Relaxed structures from a DFT study of CHCHCHC adsorbed on Si-terminated C54-TiSi2(111)

They can include metastable forms and reference structures, such as a clean host or a free molecule. Learned potentials proposed many of the starting structures, and made any amorphous part.

A slab (C4H3Si48Ti24), relaxed in rev-vdW-DF2 with the first 30 atoms held:
79
Lattice="11.8869 0 0 -3.2621 11.4608 0 0 0 22.5" pbc="T T F"
Si 0.07 2.651 6
Si 6.014 2.651 6
Si 2.945 6.471 6
Si 8.889 6.471 6
Si -0.123 10.292 6
Si 5.82 10.292 6
Si 3.042 1.896 6.934
Si 8.986 1.896 6.934
Si -0.026 5.716 6.934
Si 5.917 5.716 6.934
Si 2.849 9.536 6.934
Si 8.792 9.536 6.934
Ti 5.072 0.384 7.256
Ti 11.016 0.384 7.256
Ti 2.004 4.204 7.256
Ti 7.947 4.204 7.256
Ti -1.065 8.024 7.256
Ti 4.879 8.024 7.256
Ti -0.968 3.448 8.19
Ti 4.975 3.448 8.19
Ti 1.907 7.269 8.19
Ti 7.85 7.269 8.19
Ti -1.162 11.089 8.19
Ti 4.782 11.089 8.19
Si 1.062 1.936 8.512
Si 7.005 1.936 8.512
Si 3.937 5.757 8.512
Si 9.88 5.757 8.512
Si 0.868 9.577 8.512
Si 6.812 9.577 8.512
Si 3.991 1.211 9.45
Si -2.122 8.847 9.442
Si 9.933 1.189 9.454
Si 0.931 5.02 9.46
Si 6.868 5.03 9.454
Si 3.82 8.862 9.465
Si 2.921 3.447 9.733
Si 8.863 3.445 9.726
Si -0.143 7.266 9.724
Si 5.785 7.276 9.736
Si 2.718 11.097 9.7
Si 8.664 11.078 9.728
Si -0.056 2.686 10.537
Si 5.878 2.707 10.532
Si 2.822 6.529 10.524
Si 8.792 6.502 10.537
Si -0.243 10.341 10.544
Si 5.686 10.356 10.691
Ti 1.99 1.176 11.115
Ti 7.907 1.201 11.059
Ti -1.07 4.986 11.131
Ti 4.866 5.002 11.129
Ti 1.804 8.833 11.098
Ti 7.78 8.798 11.079
Ti 4.944 0.423 11.876
Ti 10.873 0.406 11.908
Ti 1.853 4.239 11.905
Ti 7.813 4.255 11.901
Ti -1.196 8.08 11.887
Ti 4.754 8.091 11.999
Si 3.824 2.729 12.245
Si 6.726 6.555 12.183
Si 9.748 2.702 12.253
Si 0.759 6.57 12.251
Si -2.296 10.373 12.255
Si 3.71 10.444 12.299
Si 0.196 2.57 12.897
Si 6.171 2.568 12.883
Si 3.097 6.354 12.864
Si 9.043 6.402 12.899
Si 0.052 10.208 12.9
Si 6.686 9.935 13.361
C 4.829 9.66 13.564
C 4.641 8.768 14.625
C 7.034 8.854 14.847
H 3.655 8.496 15.014
C 5.848 8.359 15.324
H 7.993 8.621 15.313
H 5.777 7.687 16.186

A slab (C4H3Si48Ti24), relaxed in rev-vdW-DF2 with the first 30 atoms held:
79
Lattice="11.8869 0 0 -3.2621 11.4608 0 0 0 22.5" pbc="T T F"
Si 0.07 2.651 6
Si 6.014 2.651 6
Si 2.945 6.471 6
Si 8.889 6.471 6
Si -0.123 10.292 6
Si 5.82 10.292 6
Si 3.042 1.896 6.934
Si 8.986 1.896 6.934
Si -0.026 5.716 6.934
Si 5.917 5.716 6.934
Si 2.849 9.536 6.934
Si 8.792 9.536 6.934
Ti 5.072 0.384 7.256
Ti 11.016 0.384 7.256
Ti 2.004 4.204 7.256
Ti 7.947 4.204 7.256
Ti -1.065 8.024 7.256
Ti 4.879 8.024 7.256
Ti -0.968 3.448 8.19
Ti 4.975 3.448 8.19
Ti 1.907 7.269 8.19
Ti 7.85 7.269 8.19
Ti -1.162 11.089 8.19
Ti 4.782 11.089 8.19
Si 1.062 1.936 8.512
Si 7.005 1.936 8.512
Si 3.937 5.757 8.512
Si 9.88 5.757 8.512
Si 0.868 9.577 8.512
Si 6.812 9.577 8.512
Si 4.009 1.208 9.443
Si 6.854 5.034 9.436
Si 9.931 1.24 9.454
Si 0.927 5.005 9.451
Si 3.81 8.835 9.453
Si -2.147 8.851 9.463
Si 2.917 3.441 9.722
Si 8.836 3.471 9.684
Si -0.146 7.263 9.716
Si 5.791 7.259 9.727
Si 2.735 11.086 9.731
Si 8.622 11.113 9.733
Si 5.877 2.687 10.539
Si 2.827 6.496 10.539
Si 8.739 6.524 10.533
Si 5.654 10.329 10.48
Si -0.164 10.352 10.546
Si -0.041 2.739 10.715
Ti -1.11 5.027 11.04
Ti 2.019 1.163 11.081
Ti 7.913 1.183 11.106
Ti 4.868 4.986 11.108
Ti 1.823 8.786 11.109
Ti 7.713 8.814 11.118
Ti 7.772 4.251 11.85
Ti 4.934 0.414 11.898
Ti 1.895 4.222 11.902
Ti -1.155 8.018 11.902
Ti 4.743 8.067 11.905
Si -2.191 10.267 12.038
Ti 11.101 0.475 12.202
Si 9.794 2.853 12.228
Si 0.77 6.485 12.238
Si 6.704 6.553 12.247
Si 3.836 2.709 12.267
Si 3.637 10.386 12.283
Si 5.993 10.242 12.783
Si 6.184 2.551 12.894
Si 9.061 6.347 12.877
Si 3.112 6.375 12.897
Si 0.168 10.047 12.899
Si 0.753 2.42 13.373
C 10.778 2.201 13.614
C 0.952 0.701 14.067
H 1.884 0.176 14.282
C 10.495 1.057 14.4
C 11.618 0.203 14.594
H 9.511 0.825 14.817
H 8.29 10.718 15.141

A slab (C4H3Si48Ti24), relaxed in rev-vdW-DF2 with the first 30 atoms held:
79
Lattice="11.8869 0 0 -3.2621 11.4608 0 0 0 22.5" pbc="T T F"
Si 0.07 2.651 6
Si 6.014 2.651 6
Si 2.945 6.471 6
Si 8.889 6.471 6
Si -0.123 10.292 6
Si 5.82 10.292 6
Si 3.042 1.896 6.934
Si 8.986 1.896 6.934
Si -0.026 5.716 6.934
Si 5.917 5.716 6.934
Si 2.849 9.536 6.934
Si 8.792 9.536 6.934
Ti 5.072 0.384 7.256
Ti 11.016 0.384 7.256
Ti 2.004 4.204 7.256
Ti 7.947 4.204 7.256
Ti -1.065 8.024 7.256
Ti 4.879 8.024 7.256
Ti -0.968 3.448 8.19
Ti 4.975 3.448 8.19
Ti 1.907 7.269 8.19
Ti 7.85 7.269 8.19
Ti -1.162 11.089 8.19
Ti 4.782 11.089 8.19
Si 1.062 1.936 8.512
Si 7.005 1.936 8.512
Si 3.937 5.757 8.512
Si 9.88 5.757 8.512
Si 0.868 9.577 8.512
Si 6.812 9.577 8.512
Si 9.94 1.21 9.449
Si 0.944 5.032 9.448
Si 6.876 5.032 9.448
Si 3.997 1.194 9.459
Si 3.807 8.844 9.463
Si -2.124 8.852 9.452
Si 2.918 3.432 9.728
Si 8.857 3.456 9.707
Si 5.806 7.279 9.744
Si 2.731 11.086 9.729
Si 8.683 11.096 9.731
Si -0.152 7.27 9.755
Si -0.04 2.681 10.537
Si 5.869 2.703 10.537
Si 2.815 6.509 10.544
Si -0.247 10.319 10.542
Si 8.799 6.549 10.61
Si 5.698 10.39 10.596
Ti 1.996 1.168 11.128
Ti 7.898 1.213 11.063
Ti -1.05 4.986 11.091
Ti 4.86 5 11.114
Ti 7.725 8.821 11.088
Ti 1.809 8.823 11.166
Ti 4.979 0.422 11.902
Ti 10.87 0.424 11.883
Ti 1.868 4.245 11.891
Ti 7.828 4.234 11.895
Ti 4.79 8.057 11.948
Ti -1.256 8.057 11.984
Si 3.839 2.728 12.247
Si 9.77 2.688 12.198
Si 0.757 6.538 12.241
Si 6.804 6.506 12.2
Si 3.767 10.393 12.234
Si -2.331 10.379 12.266
Si 0.216 2.578 12.901
Si 6.18 2.598 12.896
Si 3.094 6.407 12.907
Si 0.004 10.271 12.891
Si 9.302 5.955 12.996
Si 6.196 10.034 12.987
C 6.72 8.166 13.088
C 9.642 7.424 14.06
C 7.278 8.262 14.446
H -1.305 7.308 14.62
C 8.591 8.032 14.818
H 6.593 8.54 15.257
H 8.832 8.283 15.858

A slab (C4H3Si48Ti24), relaxed in rev-vdW-DF2 with the first 30 atoms held:
79
Lattice="11.8869 0 0 -3.2621 11.4608 0 0 0 22.5" pbc="T T F"
Si 0.07 2.651 6
Si 6.014 2.651 6
Si 2.945 6.471 6
Si 8.889 6.471 6
Si -0.123 10.292 6
Si 5.82 10.292 6
Si 3.042 1.896 6.934
Si 8.986 1.896 6.934
Si -0.026 5.716 6.934
Si 5.917 5.716 6.934
Si 2.849 9.536 6.934
Si 8.792 9.536 6.934
Ti 5.072 0.384 7.256
Ti 11.016 0.384 7.256
Ti 2.004 4.204 7.256
Ti 7.947 4.204 7.256
Ti -1.065 8.024 7.256
Ti 4.879 8.024 7.256
Ti -0.968 3.448 8.19
Ti 4.975 3.448 8.19
Ti 1.907 7.269 8.19
Ti 7.85 7.269 8.19
Ti -1.162 11.089 8.19
Ti 4.782 11.089 8.19
Si 1.062 1.936 8.512
Si 7.005 1.936 8.512
Si 3.937 5.757 8.512
Si 9.88 5.757 8.512
Si 0.868 9.577 8.512
Si 6.812 9.577 8.512
Si 3.984 1.215 9.447
Si 0.946 5.015 9.445
Si 3.776 8.863 9.431
Si 9.93 1.196 9.452
Si 6.873 5.036 9.456
Si -2.129 8.842 9.452
Si 2.919 3.445 9.725
Si 8.861 3.449 9.722
Si -0.151 7.252 9.722
Si 2.699 11.116 9.688
Si 8.673 11.071 9.727
Si 5.767 7.293 9.762
Si -0.048 2.657 10.531
Si 5.876 2.724 10.531
Si 2.836 6.535 10.495
Si -0.26 10.325 10.534
Si 8.836 6.535 10.594
Si 5.725 10.391 10.698
Ti 1.992 1.163 11.115
Ti 7.897 1.211 11.061
Ti -1.052 4.942 11.06
Ti 4.856 5.019 11.135
Ti 1.76 8.804 11.11
Ti 7.746 8.787 11.103
Ti 4.93 0.448 11.873
Ti 10.899 0.418 11.888
Ti 1.867 4.243 11.897
Ti 7.868 4.259 11.913
Ti -1.201 8.065 11.896
Si 6.869 6.534 12.099
Ti 4.719 8.157 12.086
Si 3.65 10.418 12.077
Si 3.834 2.745 12.237
Si 9.762 2.674 12.241
Si 0.686 6.516 12.256
Si -2.322 10.357 12.286
Si 3.006 6.415 12.821
Si 0.217 2.581 12.89
Si 6.184 2.593 12.882
Si 9.31 6.189 12.949
Si 0.037 10.225 12.885
C 6.721 8.09 13.18
Si 6.555 10.001 13.202
C 4.779 9.746 13.862
C 5.741 7.575 14.12
C 4.675 8.432 14.445
H 4.237 10.551 14.375
H 5.772 6.55 14.506
H 3.894 8.155 15.157

A slab (C4H3Si48Ti24), relaxed in rev-vdW-DF2 with the first 30 atoms held:
79
Lattice="11.8869 0 0 -3.2621 11.4608 0 0 0 22.5" pbc="T T F"
Si 0.07 2.651 6
Si 6.014 2.651 6
Si 2.945 6.471 6
Si 8.889 6.471 6
Si -0.123 10.292 6
Si 5.82 10.292 6
Si 3.042 1.896 6.934
Si 8.986 1.896 6.934
Si -0.026 5.716 6.934
Si 5.917 5.716 6.934
Si 2.849 9.536 6.934
Si 8.792 9.536 6.934
Ti 5.072 0.384 7.256
Ti 11.016 0.384 7.256
Ti 2.004 4.204 7.256
Ti 7.947 4.204 7.256
Ti -1.065 8.024 7.256
Ti 4.879 8.024 7.256
Ti -0.968 3.448 8.19
Ti 4.975 3.448 8.19
Ti 1.907 7.269 8.19
Ti 7.85 7.269 8.19
Ti -1.162 11.089 8.19
Ti 4.782 11.089 8.19
Si 1.062 1.936 8.512
Si 7.005 1.936 8.512
Si 3.937 5.757 8.512
Si 9.88 5.757 8.512
Si 0.868 9.577 8.512
Si 6.812 9.577 8.512
Si 3.978 1.214 9.435
Si -2.128 8.849 9.442
Si 9.939 1.185 9.451
Si 0.935 5.015 9.453
Si 6.865 5.03 9.463
Si 3.794 8.88 9.454
Si 2.916 3.439 9.727
Si 8.866 3.443 9.716
Si -0.141 7.266 9.73
Si 5.747 7.293 9.733
Si 2.698 11.112 9.684
Si 8.667 11.082 9.722
Si -0.048 2.676 10.539
Si 5.865 2.704 10.533
Si 2.78 6.51 10.482
Si 8.847 6.532 10.546
Si -0.26 10.328 10.538
Si 5.708 10.38 10.714
Ti 7.902 1.207 11.039
Ti 1.993 1.166 11.108
Ti -1.052 4.967 11.11
Ti 4.838 4.994 11.117
Ti 1.775 8.824 11.105
Ti 7.769 8.804 11.08
Ti 4.897 0.431 11.85
Ti 10.907 0.401 11.902
Ti 1.869 4.247 11.905
Ti 7.856 4.199 11.902
Ti -1.202 8.055 11.897
Si 6.821 6.447 12.041
Si 3.829 2.733 12.246
Si 9.782 2.664 12.238
Ti 4.963 8.115 12.203
Si 3.657 10.494 12.227
Si 0.763 6.567 12.281
Si -2.302 10.35 12.268
Si 3.12 6.419 12.784
Si 6.186 2.528 12.877
Si 0.236 2.555 12.897
Si 9.179 6.229 12.9
Si 0.046 10.193 12.893
Si 6.505 10.058 13.374
C 4.642 9.843 13.613
C 6.699 8.34 14.072
H 7.629 7.812 14.286
C 4.356 8.702 14.401
C 5.477 7.847 14.6
H 3.37 8.474 14.816
H 5.407 6.905 15.151
